Relaxed structures from a DFT study of these cases:
- tricarbonyl(trimethylenemethane)ruthenium adsorbed on a full inhibitor layer of 2,2,6,6-tetramethyl-3,5-heptanedione (enol) (bound by Hthd → C11H19O2* + ½ H2; 1.3 per nm²) on bare Cu(111)
- the reaction Ru(tmm)(CO)3 → Ru(tmm)(CO)2* + CO* (Ru(tmm)(CO)3 = tricarbonyl(trimethylenemethane)ruthenium) at a full inhibitor layer of 2,2,6,6-tetramethyl-3,5-heptanedione (enol) (bound by Hthd → C11H19O2* + ½ H2; 1.3 per nm²) on bare Cu(111)
- the reaction Ru(tmm)(CO)3 → Ru(CO)3* + tmm* (Ru(tmm)(CO)3 = tricarbonyl(trimethylenemethane)ruthenium) at a full inhibitor layer of 2,2,6,6-tetramethyl-3,5-heptanedione (enol) (bound by Hthd → C11H19O2* + ½ H2; 1.3 per nm²) on bare Cu(111)
- the reaction [C11H19O2]* + Ru(tmm)(CO)3 → [C11H19O2]Ru(tmm)(CO)2* + CO (Ru(tmm)(CO)3 = tricarbonyl(trimethylenemethane)ruthenium) at a full inhibitor layer of 2,2,6,6-tetramethyl-3,5-heptanedione (enol) (bound by Hthd → C11H19O2* + ½ H2; 1.3 per nm²) on bare Cu(111)
- tricarbonyl(trimethylenemethane)ruthenium adsorbed on a full inhibitor layer of 2,2,6,6-tetramethyl-3,5-heptanedione (enol) (bound by Hthd → C11H19O2* + ½ H2; 1.3 per nm²), less one molecule per cell, on bare Cu(111)
- the reaction Ru(tmm)(CO)3 → Ru(tmm)(CO)2* + CO* (Ru(tmm)(CO)3 = tricarbonyl(trimethylenemethane)ruthenium) at a full inhibitor layer of 2,2,6,6-tetramethyl-3,5-heptanedione (enol) (bound by Hthd → C11H19O2* + ½ H2; 1.3 per nm²), less one molecule per cell, on bare Cu(111)

They can include metastable forms and reference structures, such as a clean host or a free molecule. Learned potentials proposed many of the starting structures, and made any amorphous part.

A slab (C29Cu108H44O7Ru), relaxed in r2SCAN+rVV10 with the first 54 atoms held:
189
Lattice="13.0813 0 0 -6.5407 11.3288 0 0 0 30" pbc="T T F"
Cu 2.907 0 6
Cu 7.267 0 6
Cu 11.628 0 6
Cu 0.727 1.259 6
Cu 5.087 1.259 6
Cu 9.448 1.259 6
Cu -1.454 2.518 6
Cu 2.907 2.518 6
Cu 7.267 2.518 6
Cu 0.727 3.776 6
Cu 5.087 3.776 6
Cu 9.448 3.776 6
Cu -1.454 5.035 6
Cu 2.907 5.035 6
Cu 7.267 5.035 6
Cu -3.634 6.294 6
Cu 0.727 6.294 6
Cu 5.087 6.294 6
Cu -1.454 7.553 6
Cu 2.907 7.553 6
Cu 7.267 7.553 6
Cu -3.634 8.811 6
Cu 0.727 8.811 6
Cu 5.087 8.811 6
Cu -5.814 10.07 6
Cu -1.453 10.07 6
Cu 2.907 10.07 6
Cu 1.454 0 8.056
Cu 5.814 0 8.056
Cu 10.174 0 8.056
Cu -0.727 1.259 8.056
Cu 3.634 1.259 8.056
Cu 7.994 1.259 8.056
Cu 1.454 2.518 8.056
Cu 5.814 2.518 8.056
Cu 10.174 2.518 8.056
Cu -0.727 3.776 8.056
Cu 3.634 3.776 8.056
Cu 7.994 3.776 8.056
Cu -2.907 5.035 8.056
Cu 1.454 5.035 8.056
Cu 5.814 5.035 8.056
Cu -0.727 6.294 8.056
Cu 3.634 6.294 8.056
Cu 7.994 6.294 8.056
Cu -2.907 7.553 8.056
Cu 1.454 7.553 8.056
Cu 5.814 7.553 8.056
Cu -5.087 8.811 8.056
Cu -0.727 8.811 8.056
Cu 3.634 8.811 8.056
Cu -2.907 10.07 8.056
Cu 1.454 10.07 8.056
Cu 5.814 10.07 8.056
Cu 6.521 1.232 10.086
Cu 10.877 1.238 10.081
Cu -0.005 2.514 10.086
Cu 4.331 2.511 10.101
Cu 8.716 2.497 10.095
Cu 2.171 3.751 10.138
Cu 6.55 3.777 10.106
Cu 10.898 3.766 10.089
Cu -0.001 5.038 10.065
Cu 4.356 5.022 10.076
Cu 2.179 6.286 10.087
Cu 6.542 6.264 10.102
Cu 4.353 7.544 10.088
Cu 8.725 7.509 10.111
Cu -0.025 7.558 10.135
Cu -2.175 8.786 10.094
Cu 2.162 8.781 10.065
Cu 6.553 8.813 10.102
Cu -4.372 10.07 10.109
Cu -0.001 10.065 10.103
Cu 4.379 10.059 10.053
Cu -2.214 11.313 10.119
Cu 2.156 11.313 10.097
Cu 6.536 11.313 10.109
Cu 2.165 1.251 10.16
Cu 8.729 5.017 10.184
Cu -2.191 6.275 10.167
Cu 2.99 9.984 12
Cu 0.654 1.25 12.134
Cu 5.043 1.267 12.095
Cu 11.588 2.437 12.065
Cu 7.219 2.495 12.084
Cu 0.73 3.847 12.135
Cu 5.063 3.779 12.097
Cu -1.371 5.02 12.121
Cu 2.927 5.066 12.117
Cu 0.777 6.34 12.097
Cu 5.074 6.284 12.116
Cu 7.249 7.534 12.083
Cu -3.624 8.784 12.059
Cu 5.1 8.77 12.114
Cu -1.468 10.054 12.104
Cu 7.175 0.018 12.202
Cu 9.352 1.153 12.183
Cu 2.887 2.53 12.234
Cu 9.465 3.657 12.158
Cu 7.233 4.995 12.216
Cu 2.92 7.545 12.158
Cu -1.403 7.577 12.23
Cu 0.768 8.843 12.214
Cu 7.249 10.015 12.181
Cu -3.623 11.309 12.213
Cu 5.056 11.269 12.156
Cu 9.456 6.261 12.271
C -0.532 4.002 13.928
O -4.848 10.834 13.87
C -0.768 1.519 13.952
C 10.288 2.963 14.013
O 8.157 5.543 13.998
O -2.423 6.846 13.958
C -1.364 2.821 14.057
O 2.627 2.246 14.188
H 7.077 8.496 14.193
Ru 2.001 10.504 14.176
H 11.699 0.697 14.315
H 0.268 1.459 14.282
H 0.498 3.875 14.28
H -0.968 4.909 14.342
H 9.725 2.108 14.379
H 6.194 3.915 14.414
H 9.932 3.917 14.398
C 0.287 11.264 14.483
H 7.549 2.8 14.653
H 0.171 6.951 14.698
H -1.291 9.031 14.663
H -4.383 8.298 14.874
C 2.624 8.882 14.915
O 5.861 0.357 14.984
H 2.323 4.737 15.048
H 5.511 10.089 14.971
C 7.654 8.481 15.128
C 6.823 3.436 15.17
H 4 4.236 15.198
C 8.457 5.331 15.218
C -2.505 6.676 15.23
C -4.928 10.928 15.156
C 2.456 1.964 15.402
O 2.998 7.945 15.484
C 9.304 0.068 15.612
H 7.285 7.645 15.715
C -1.522 8.881 15.721
H 6.189 2.783 15.766
C 3.073 4.375 15.757
C 9.587 5.895 15.833
C -0.059 6.868 15.766
C 2.036 0.704 15.882
H 5.872 5.909 15.895
H -2.505 9.315 15.915
C -5.62 9.778 15.898
C 5.954 10.068 15.971
C 7.509 4.467 16.061
H 0.058 5.828 16.077
C -1.462 7.395 16.087
H 0.678 7.464 16.304
H -0.783 9.432 16.302
C 2.636 3.084 16.444
O 9.761 0.597 16.534
H 0.492 3.533 16.471
H 3.229 5.162 16.498
H 5.458 9.266 16.524
H 5.749 11.015 16.473
C 6.441 5.391 16.67
H 9.095 3.162 16.813
H 9.68 5.734 16.893
H 1.922 0.633 16.951
H 4.636 2.402 16.996
C 1.301 3.32 17.173
C 8.243 3.731 17.189
H 5.742 4.791 17.257
H 6.894 6.131 17.334
C -5.097 9.607 17.332
H -4.009 9.556 17.371
C 3.69 2.655 17.476
C -1.698 7.24 17.59
H 7.553 3.027 17.66
H 7.583 8.679 17.745
H 1.004 2.457 17.77
H 1.404 4.178 17.843
H -1.592 6.202 17.914
H -2.684 7.601 17.89
H 3.366 1.784 18.048
H 8.594 4.409 17.969
H -5.426 10.417 17.985
H -0.95 7.828 18.124
H 3.863 3.472 18.181

A slab (C29Cu108H44O7Ru), relaxed in r2SCAN+rVV10 with the first 54 atoms held:
189
Lattice="13.0813 0 0 -6.5407 11.3288 0 0 0 30" pbc="T T F"
Cu 2.907 0 6
Cu 7.267 0 6
Cu 11.628 0 6
Cu 0.727 1.259 6
Cu 5.087 1.259 6
Cu 9.448 1.259 6
Cu -1.454 2.518 6
Cu 2.907 2.518 6
Cu 7.267 2.518 6
Cu 0.727 3.776 6
Cu 5.087 3.776 6
Cu 9.448 3.776 6
Cu -1.454 5.035 6
Cu 2.907 5.035 6
Cu 7.267 5.035 6
Cu -3.634 6.294 6
Cu 0.727 6.294 6
Cu 5.087 6.294 6
Cu -1.454 7.553 6
Cu 2.907 7.553 6
Cu 7.267 7.553 6
Cu -3.634 8.811 6
Cu 0.727 8.811 6
Cu 5.087 8.811 6
Cu -5.814 10.07 6
Cu -1.453 10.07 6
Cu 2.907 10.07 6
Cu 1.454 0 8.056
Cu 5.814 0 8.056
Cu 10.174 0 8.056
Cu -0.727 1.259 8.056
Cu 3.634 1.259 8.056
Cu 7.994 1.259 8.056
Cu 1.454 2.518 8.056
Cu 5.814 2.518 8.056
Cu 10.174 2.518 8.056
Cu -0.727 3.776 8.056
Cu 3.634 3.776 8.056
Cu 7.994 3.776 8.056
Cu -2.907 5.035 8.056
Cu 1.454 5.035 8.056
Cu 5.814 5.035 8.056
Cu -0.727 6.294 8.056
Cu 3.634 6.294 8.056
Cu 7.994 6.294 8.056
Cu -2.907 7.553 8.056
Cu 1.454 7.553 8.056
Cu 5.814 7.553 8.056
Cu -5.087 8.811 8.056
Cu -0.727 8.811 8.056
Cu 3.634 8.811 8.056
Cu -2.907 10.07 8.056
Cu 1.454 10.07 8.056
Cu 5.814 10.07 8.056
Cu 4.353 5.026 10.033
Cu 2.179 1.234 10.069
Cu 10.897 1.22 10.116
Cu 6.553 1.266 10.104
Cu -0.007 2.496 10.064
Cu 4.36 2.513 10.084
Cu 2.184 3.773 10.078
Cu 6.525 3.758 10.114
Cu 10.871 3.768 10.133
Cu -0.037 5.012 10.091
Cu 8.723 5.007 10.111
Cu -2.179 6.272 10.1
Cu 2.19 6.289 10.094
Cu 6.515 6.278 10.09
Cu -0.003 7.545 10.068
Cu 4.359 7.549 10.146
Cu 8.71 7.54 10.073
Cu -2.193 8.802 10.078
Cu 2.187 8.82 10.123
Cu 6.518 8.818 10.149
Cu -4.391 10.05 10.114
Cu -0.015 10.062 10.064
Cu -2.185 11.312 10.076
Cu 2.184 11.302 10.121
Cu 6.528 11.285 10.133
Cu 8.72 2.517 10.162
Cu 4.342 10.058 10.207
Cu 5.059 1.226 12.103
Cu 9.452 1.235 12.122
Cu 0.765 1.253 12.057
Cu -1.425 2.5 12.065
Cu 2.9 2.479 12.084
Cu 5.044 3.746 12.145
Cu 0.724 3.762 12.077
Cu 2.863 5.015 12.132
Cu 7.253 5.043 12.085
Cu -3.64 6.318 12.084
Cu 0.703 6.273 12.057
Cu 7.274 7.513 12.082
Cu -1.457 7.556 12.108
Cu -3.605 8.78 12.117
Cu 0.676 8.814 12.074
Cu -1.476 10.05 12.132
Cu -3.616 11.311 12.109
Cu 0.67 11.283 12.081
Cu 7.207 2.471 12.194
Cu -1.432 5.041 12.209
Cu 5.064 6.25 12.174
Cu 2.879 7.555 12.152
Cu 5.089 8.763 12.248
Cu 5.138 11.313 12.228
Cu 9.438 3.761 12.265
Cu -5.733 10.012 12.291
Cu 2.883 10.037 12.342
C 4.264 4.945 13.532
O 7.857 3.275 13.969
O 10.439 4.536 13.962
H 1.076 7.552 13.954
O 12.25 0.365 14.238
H 1.5 2.588 14.167
C 2.928 10.942 14.198
O 9.294 0.789 14.267
H 6.854 6.287 14.434
O 5.203 8.795 14.473
H 3.047 0.555 14.582
H 8.415 7.119 14.578
C 7.286 9.932 14.561
H 6.618 0.904 14.669
H 5.483 2.258 14.652
O 4.218 4.95 14.713
H -0.828 6.362 14.687
H 2.398 6.535 14.737
C 1.86 7.476 14.708
C -6.256 11.302 14.66
H -0.094 4.766 14.783
H -0.128 2.59 14.869
C 6.381 8.896 14.948
H -4.794 9.791 14.939
H 0.385 9.681 15.001
C 0.921 2.382 15.079
C 7.557 6.738 15.143
C 8.101 3.164 15.213
C 10.284 4.412 15.226
Ru 3.122 9.332 15.225
C 6.1 1.631 15.302
C -0.558 5.556 15.374
C 1.115 0.942 15.534
C 2.61 0.632 15.585
H 1.278 3.071 15.849
C 9.223 3.734 15.826
H 7.912 5.95 15.811
C 1.048 9.459 15.834
C 1.592 8.138 15.942
H 5.434 1.08 15.97
H 4.973 6.803 16.009
H -2.745 7.022 16.021
C 6.87 7.843 15.955
H 3.115 1.456 16.094
C 7.084 2.455 16.123
H 0.186 5.942 16.07
H -3.704 11.046 16.136
H 5.826 4.236 16.214
C -1.772 5.08 16.154
H 8.386 0.789 16.614
H -4.302 8.759 16.571
C 3.817 10.417 16.571
C 5.692 7.232 16.701
H 0.873 10.026 16.74
C -2.429 6.314 16.789
H -0.999 3.171 16.881
C 6.317 3.542 16.894
H 9.263 3.658 16.901
C 0.527 0.817 16.951
H -0.524 1.095 16.963
H 3.118 7.037 16.997
C 2.556 7.959 16.965
C 7.846 8.393 16.998
C 7.782 1.532 17.128
C -1.333 4.128 17.277
H 5.193 7.981 17.317
H -5.925 11.13 17.336
H -3.297 6.039 17.389
H 6.057 6.437 17.354
H -1.705 6.817 17.437
H 5.548 3.073 17.515
O 4.143 11 17.508
H 1.074 1.485 17.622
H 6.986 4.104 17.55
H 7.388 9.195 17.578
H 7.023 1.017 17.723
H 8.1 7.591 17.694
H 8.428 2.072 17.821
H -0.504 4.579 17.827
H 2.451 8.501 17.897
H -2.134 3.936 17.992

A slab (C28Cu108H44O6Ru), relaxed in r2SCAN+rVV10 with the first 54 atoms held:
187
Lattice="13.0813 0 0 -6.5407 11.3288 0 0 0 30" pbc="T T F"
Cu 2.907 0 6
Cu 7.267 0 6
Cu 11.628 0 6
Cu 0.727 1.259 6
Cu 5.087 1.259 6
Cu 9.448 1.259 6
Cu -1.454 2.518 6
Cu 2.907 2.518 6
Cu 7.267 2.518 6
Cu 0.727 3.776 6
Cu 5.087 3.776 6
Cu 9.448 3.776 6
Cu -1.454 5.035 6
Cu 2.907 5.035 6
Cu 7.267 5.035 6
Cu -3.634 6.294 6
Cu 0.727 6.294 6
Cu 5.087 6.294 6
Cu -1.454 7.553 6
Cu 2.907 7.553 6
Cu 7.267 7.553 6
Cu -3.634 8.811 6
Cu 0.727 8.811 6
Cu 5.087 8.811 6
Cu -5.814 10.07 6
Cu -1.453 10.07 6
Cu 2.907 10.07 6
Cu 1.454 0 8.056
Cu 5.814 0 8.056
Cu 10.174 0 8.056
Cu -0.727 1.259 8.056
Cu 3.634 1.259 8.056
Cu 7.994 1.259 8.056
Cu 1.454 2.518 8.056
Cu 5.814 2.518 8.056
Cu 10.174 2.518 8.056
Cu -0.727 3.776 8.056
Cu 3.634 3.776 8.056
Cu 7.994 3.776 8.056
Cu -2.907 5.035 8.056
Cu 1.454 5.035 8.056
Cu 5.814 5.035 8.056
Cu -0.727 6.294 8.056
Cu 3.634 6.294 8.056
Cu 7.994 6.294 8.056
Cu -2.907 7.553 8.056
Cu 1.454 7.553 8.056
Cu 5.814 7.553 8.056
Cu -5.087 8.811 8.056
Cu -0.727 8.811 8.056
Cu 3.634 8.811 8.056
Cu -2.907 10.07 8.056
Cu 1.454 10.07 8.056
Cu 5.814 10.07 8.056
Cu 2.179 1.24 10.078
Cu 10.897 1.227 10.12
Cu 6.544 1.253 10.099
Cu -0.008 2.499 10.071
Cu 4.365 2.509 10.098
Cu 8.705 2.521 10.139
Cu 2.176 3.763 10.077
Cu 6.532 3.764 10.11
Cu 10.867 3.758 10.095
Cu 0.005 5.032 10.083
Cu 4.358 5.011 10.093
Cu 8.709 5.014 10.114
Cu -2.176 6.288 10.085
Cu 2.175 6.297 10.109
Cu 6.533 6.275 10.091
Cu 0.009 7.547 10.102
Cu 8.711 7.549 10.071
Cu 4.346 7.558 10.098
Cu -2.186 8.798 10.082
Cu 2.163 8.806 10.134
Cu 6.516 8.82 10.133
Cu 0.001 10.021 10.112
Cu -4.393 10.056 10.113
Cu 4.343 10.074 10.149
Cu -2.187 11.307 10.069
Cu 2.174 11.32 10.092
Cu 6.53 11.296 10.145
Cu 5.054 1.208 12.094
Cu 0.762 1.265 12.082
Cu 9.434 1.272 12.112
Cu -1.432 2.527 12.085
Cu 2.898 2.497 12.104
Cu 0.735 3.757 12.099
Cu -1.451 5.008 12.062
Cu 2.896 5.014 12.112
Cu 7.251 5.045 12.136
Cu -3.617 6.317 12.084
Cu 0.728 6.258 12.146
Cu 5.063 6.265 12.088
Cu 7.274 7.516 12.074
Cu -1.454 7.564 12.12
Cu -3.614 8.791 12.111
Cu 5.043 8.785 12.146
Cu -1.482 10.061 12.114
Cu -3.63 11.316 12.123
Cu 0.663 11.275 12.092
Cu 11.639 0.009 12.211
Cu 7.232 2.463 12.162
Cu 5.04 3.756 12.165
Cu 9.449 3.771 12.211
Cu 2.9 7.538 12.172
Cu 2.83 10.085 12.188
Cu 0.736 8.727 12.324
Cu -5.752 10.014 12.278
O 6.597 3.532 13.856
C 0.035 7.341 13.927
H 0.091 6.24 14.014
O 9.413 4.288 14.13
H -1.017 7.602 14.137
O 12.103 0.289 14.219
H 7.877 6.586 14.238
O 4.945 8.8 14.221
C 2.733 11.003 14.232
H 4.084 2.749 14.287
O 9.171 0.838 14.399
H 1.453 2.356 14.516
H 5.365 6.117 14.478
C 7.071 9.798 14.511
H 5.691 0.884 14.564
C 6.119 8.752 14.708
Ru 2.722 9.184 14.707
C 6.62 11.154 14.71
H -1.273 4.451 14.821
H -5.045 9.587 14.943
H -0.017 9.86 14.918
H 2.854 0.314 15.03
H -0.228 2.444 15.038
C 0.867 7.897 15.002
C 6.759 3.295 15.118
H 2.218 6.227 15.103
C 7.877 7.015 15.248
C 4.258 3.131 15.3
C 9.153 4.036 15.335
H 4.21 4.22 15.252
H -4.4 7.752 15.3
C 0.772 2.155 15.351
H -1.962 5.97 15.386
C 5.467 6.474 15.511
C 0.705 9.251 15.457
C 5.758 1.129 15.631
C 1.95 7.18 15.552
C 6.505 7.582 15.611
C 0.826 0.68 15.747
C -1.641 4.977 15.706
C 7.927 3.544 15.818
H 4.486 6.811 15.846
H 10.93 2.206 15.902
C 5.59 2.64 15.863
H 3.436 2.784 15.921
H 8.102 6.208 15.941
C 2.28 0.268 15.961
H 6.734 0.795 15.993
H 5.789 5.633 16.125
H 4.98 0.57 16.155
H 1.072 2.787 16.192
C 10.283 4.234 16.361
H -0.814 5.091 16.412
C 3.239 9.642 16.423
H -4.163 10.595 16.385
H 0.719 9.437 16.528
H 2.168 7.281 16.609
H 2.736 0.956 16.674
C 10.718 2.823 16.777
H 12.071 0.641 16.943
H 7.902 3.328 16.873
C 0.055 0.456 17.065
C 6.57 8.073 17.069
H 7.4 8.765 17.214
H 9.943 2.32 17.359
H -1.461 2.887 17.389
C 5.603 2.898 17.376
H -3.455 6.052 17.385
H 5.646 8.562 17.379
H 6.724 10.765 17.423
O 3.498 10.032 17.477
H 5.612 3.965 17.609
C 9.853 5.009 17.614
H 6.735 7.209 17.72
H 0.442 1.136 17.828
H 4.7 2.467 17.812
H 6.453 2.427 17.871
H 8.984 4.568 18.105
H -2.405 5.001 18.332

A slab (C18Cu108H25O5Ru), relaxed in r2SCAN+rVV10 with the first 54 atoms held:
157
Lattice="13.0813 0 0 -6.5407 11.3288 0 0 0 25" pbc="T T F"
Cu 2.907 0 6
Cu 7.267 0 6
Cu 11.628 0 6
Cu 0.727 1.259 6
Cu 5.087 1.259 6
Cu 9.448 1.259 6
Cu -1.454 2.518 6
Cu 2.907 2.518 6
Cu 7.267 2.518 6
Cu 0.727 3.776 6
Cu 5.087 3.776 6
Cu 9.448 3.776 6
Cu -1.454 5.035 6
Cu 2.907 5.035 6
Cu 7.267 5.035 6
Cu -3.634 6.294 6
Cu 0.727 6.294 6
Cu 5.087 6.294 6
Cu -1.454 7.553 6
Cu 2.907 7.553 6
Cu 7.267 7.553 6
Cu -3.634 8.811 6
Cu 0.727 8.811 6
Cu 5.087 8.811 6
Cu -5.814 10.07 6
Cu -1.453 10.07 6
Cu 2.907 10.07 6
Cu 1.454 0 8.056
Cu 5.814 0 8.056
Cu 10.174 0 8.056
Cu -0.727 1.259 8.056
Cu 3.634 1.259 8.056
Cu 7.994 1.259 8.056
Cu 1.454 2.518 8.056
Cu 5.814 2.518 8.056
Cu 10.174 2.518 8.056
Cu -0.727 3.776 8.056
Cu 3.634 3.776 8.056
Cu 7.994 3.776 8.056
Cu -2.907 5.035 8.056
Cu 1.454 5.035 8.056
Cu 5.814 5.035 8.056
Cu -0.727 6.294 8.056
Cu 3.634 6.294 8.056
Cu 7.994 6.294 8.056
Cu -2.907 7.553 8.056
Cu 1.454 7.553 8.056
Cu 5.814 7.553 8.056
Cu -5.087 8.811 8.056
Cu -0.727 8.811 8.056
Cu 3.634 8.811 8.056
Cu -2.907 10.07 8.056
Cu 1.454 10.07 8.056
Cu 5.814 10.07 8.056
Cu 2.179 1.245 10.085
Cu 10.901 1.226 10.102
Cu 6.539 1.261 10.1
Cu 0.002 2.504 10.085
Cu 4.352 2.501 10.078
Cu 8.716 2.517 10.123
Cu 2.184 3.765 10.083
Cu 6.536 3.762 10.097
Cu 10.887 3.768 10.125
Cu -0.015 5.019 10.11
Cu 4.363 5.048 10.104
Cu 8.724 5.022 10.11
Cu -2.185 6.275 10.098
Cu 2.182 6.283 10.081
Cu 6.541 6.278 10.104
Cu -0.004 7.531 10.077
Cu 8.7 7.537 10.124
Cu 4.363 7.562 10.112
Cu -2.194 8.799 10.078
Cu 2.184 8.812 10.109
Cu 6.514 8.807 10.111
Cu -4.379 10.063 10.083
Cu -0.014 10.052 10.08
Cu -2.191 11.313 10.083
Cu 2.181 11.289 10.098
Cu 6.508 11.319 10.119
Cu 4.359 10.043 10.196
Cu 5.048 1.236 12.116
Cu 9.426 1.209 12.078
Cu 0.759 1.256 12.113
Cu -1.418 2.489 12.089
Cu 2.896 2.503 12.129
Cu 0.752 3.762 12.119
Cu 5.033 3.756 12.085
Cu 2.89 5.023 12.129
Cu 7.251 5.021 12.094
Cu -3.653 6.338 12.131
Cu 0.737 6.289 12.118
Cu 2.866 7.525 12.11
Cu -1.45 7.577 12.085
Cu -3.639 8.831 12.12
Cu 0.688 8.789 12.096
Cu -5.794 10.093 12.116
Cu -1.483 10.067 12.118
Cu -3.638 11.323 12.137
Cu 0.685 11.301 12.086
Cu 7.212 2.443 12.171
Cu 9.469 3.714 12.172
Cu -1.387 5.033 12.168
Cu 5.056 6.289 12.151
Cu 7.253 7.581 12.159
Cu 5.084 8.787 12.332
Cu 2.862 10.018 12.275
Cu 5.1 11.31 12.282
O -2.8 5.111 13.741
O 7.84 3.786 13.764
C 5.969 7.359 13.899
H 5.503 6.373 14.089
H 7.051 7.209 14.094
C 11.327 0.734 14.218
H -1.383 7.266 14.311
H 5.354 3.513 14.395
C 2.311 10.1 14.36
H 6.885 1.441 14.531
H -0.277 4.979 14.495
O 11.564 1.827 14.579
Ru 4.24 10.223 14.631
H 7.121 9.684 14.833
O 1.231 9.945 14.772
C 5.462 8.299 14.916
C 7.962 3.889 15.043
C -2.946 5.124 15.022
H 3.501 7.411 15.06
C -1.665 7.218 15.37
C 6.208 9.432 15.369
C 5.517 3.641 15.471
H -2.589 7.787 15.498
C 4.169 8.15 15.497
C 7.06 1.661 15.589
C -0.519 4.993 15.563
C 9.016 4.576 15.653
H 5.371 4.696 15.72
C -1.819 5.763 15.835
H 8.06 1.307 15.851
C 6.913 3.161 15.886
H -0.59 3.96 15.907
H -0.87 7.71 15.935
H 4.753 3.057 15.988
H 0.309 5.483 16.082
H 6.331 1.092 16.17
H 6.234 9.641 16.432
C 3.929 10.868 16.37
H 4.053 8.296 16.564
H 9 4.621 16.727
C -2.086 5.758 17.342
C 7.082 3.381 17.39
O 3.716 11.311 17.406
H -2.989 6.315 17.597
H 7.011 4.437 17.657
H -2.174 4.743 17.735
H 8.032 2.987 17.754
H -1.246 6.238 17.848
H 6.284 2.852 17.914

A slab (C18Cu108H25O5Ru), relaxed in r2SCAN+rVV10 with the first 54 atoms held:
157
Lattice="13.0813 0 0 -6.5407 11.3288 0 0 0 25" pbc="T T F"
Cu 2.907 0 6
Cu 7.267 0 6
Cu 11.628 0 6
Cu 0.727 1.259 6
Cu 5.087 1.259 6
Cu 9.448 1.259 6
Cu -1.454 2.518 6
Cu 2.907 2.518 6
Cu 7.267 2.518 6
Cu 0.727 3.776 6
Cu 5.087 3.776 6
Cu 9.448 3.776 6
Cu -1.454 5.035 6
Cu 2.907 5.035 6
Cu 7.267 5.035 6
Cu -3.634 6.294 6
Cu 0.727 6.294 6
Cu 5.087 6.294 6
Cu -1.454 7.553 6
Cu 2.907 7.553 6
Cu 7.267 7.553 6
Cu -3.634 8.811 6
Cu 0.727 8.811 6
Cu 5.087 8.811 6
Cu -5.814 10.07 6
Cu -1.453 10.07 6
Cu 2.907 10.07 6
Cu 1.454 0 8.056
Cu 5.814 0 8.056
Cu 10.174 0 8.056
Cu -0.727 1.259 8.056
Cu 3.634 1.259 8.056
Cu 7.994 1.259 8.056
Cu 1.454 2.518 8.056
Cu 5.814 2.518 8.056
Cu 10.174 2.518 8.056
Cu -0.727 3.776 8.056
Cu 3.634 3.776 8.056
Cu 7.994 3.776 8.056
Cu -2.907 5.035 8.056
Cu 1.454 5.035 8.056
Cu 5.814 5.035 8.056
Cu -0.727 6.294 8.056
Cu 3.634 6.294 8.056
Cu 7.994 6.294 8.056
Cu -2.907 7.553 8.056
Cu 1.454 7.553 8.056
Cu 5.814 7.553 8.056
Cu -5.087 8.811 8.056
Cu -0.727 8.811 8.056
Cu 3.634 8.811 8.056
Cu -2.907 10.07 8.056
Cu 1.454 10.07 8.056
Cu 5.814 10.07 8.056
Cu 2.181 1.242 10.081
Cu 6.529 1.247 10.083
Cu 10.907 1.225 10.107
Cu 0.001 2.505 10.087
Cu 4.362 2.519 10.105
Cu 8.716 2.504 10.087
Cu 2.177 3.763 10.083
Cu 6.534 3.776 10.124
Cu 10.896 3.769 10.083
Cu 0.003 5.025 10.085
Cu 4.364 5.031 10.127
Cu 8.706 5.028 10.124
Cu -2.202 6.281 10.104
Cu 2.179 6.288 10.083
Cu 6.542 6.266 10.117
Cu -0.007 7.532 10.08
Cu 8.702 7.533 10.128
Cu 4.356 7.562 10.104
Cu -2.19 8.795 10.082
Cu 2.182 8.819 10.113
Cu 6.512 8.804 10.103
Cu -4.378 10.055 10.085
Cu -0.011 10.05 10.085
Cu -2.194 11.309 10.085
Cu 2.185 11.295 10.106
Cu 6.511 11.319 10.114
Cu 4.359 10.045 10.195
Cu 5.062 1.214 12.1
Cu 9.439 1.238 12.102
Cu 0.751 1.263 12.105
Cu 7.28 2.436 12.099
Cu -1.434 2.518 12.097
Cu 2.88 2.5 12.115
Cu 9.487 3.708 12.102
Cu 0.732 3.774 12.123
Cu -1.429 5.018 12.1
Cu 2.87 5.028 12.121
Cu 0.71 6.279 12.133
Cu 5.036 6.325 12.125
Cu -1.453 7.55 12.118
Cu 2.845 7.534 12.112
Cu 7.237 7.595 12.128
Cu -3.637 8.821 12.122
Cu 0.682 8.778 12.105
Cu -1.482 10.047 12.121
Cu -5.794 10.093 12.114
Cu -3.641 11.318 12.133
Cu 0.688 11.295 12.095
Cu 5.021 3.74 12.176
Cu 7.289 4.972 12.175
Cu -3.595 6.316 12.179
Cu 11.649 0.002 12.279
Cu 5.07 8.807 12.325
Cu 2.868 10.036 12.278
O 6.252 3.973 13.83
O 8.669 5.342 13.83
C 5.92 7.321 13.868
H 5.472 6.329 14.065
H 7 7.195 14.067
C 11.592 0.667 14.314
C 2.345 10.463 14.332
H 4.799 1.863 14.357
H -1.859 5.504 14.361
H 3.772 4.176 14.64
H -3.313 7.576 14.639
Ru 4.258 10.237 14.63
O 12.034 1.673 14.708
O 1.253 10.605 14.716
H 3.39 7.443 14.918
C 5.394 8.249 14.885
H 7.106 9.566 14.904
C 6.429 3.937 15.099
C 8.605 5.173 15.1
C 5.095 1.863 15.413
C -2.012 5.256 15.418
C 4.07 8.137 15.408
C 6.166 9.334 15.4
H 5.998 1.257 15.513
H -1.954 4.17 15.524
C 4.036 4.124 15.701
C 7.56 4.48 15.722
C -3.411 7.325 15.699
C 5.31 3.294 15.923
C -3.352 5.806 15.924
H 4.29 1.386 15.975
H -1.19 5.706 15.979
H 4.16 5.144 16.077
H -4.352 7.741 16.069
H 3.198 3.662 16.229
H -2.588 7.808 16.231
C 3.946 10.812 16.396
H 3.924 8.235 16.477
H 6.164 9.511 16.47
H 7.613 4.387 16.791
C 5.613 3.241 17.42
C 9.616 5.522 17.422
O 3.732 11.207 17.449
H 6.51 2.655 17.631
H 9.659 4.452 17.636
H 5.736 4.239 17.847
H 8.696 5.929 17.846
H 4.776 2.764 17.933
H -2.627 5.996 17.935
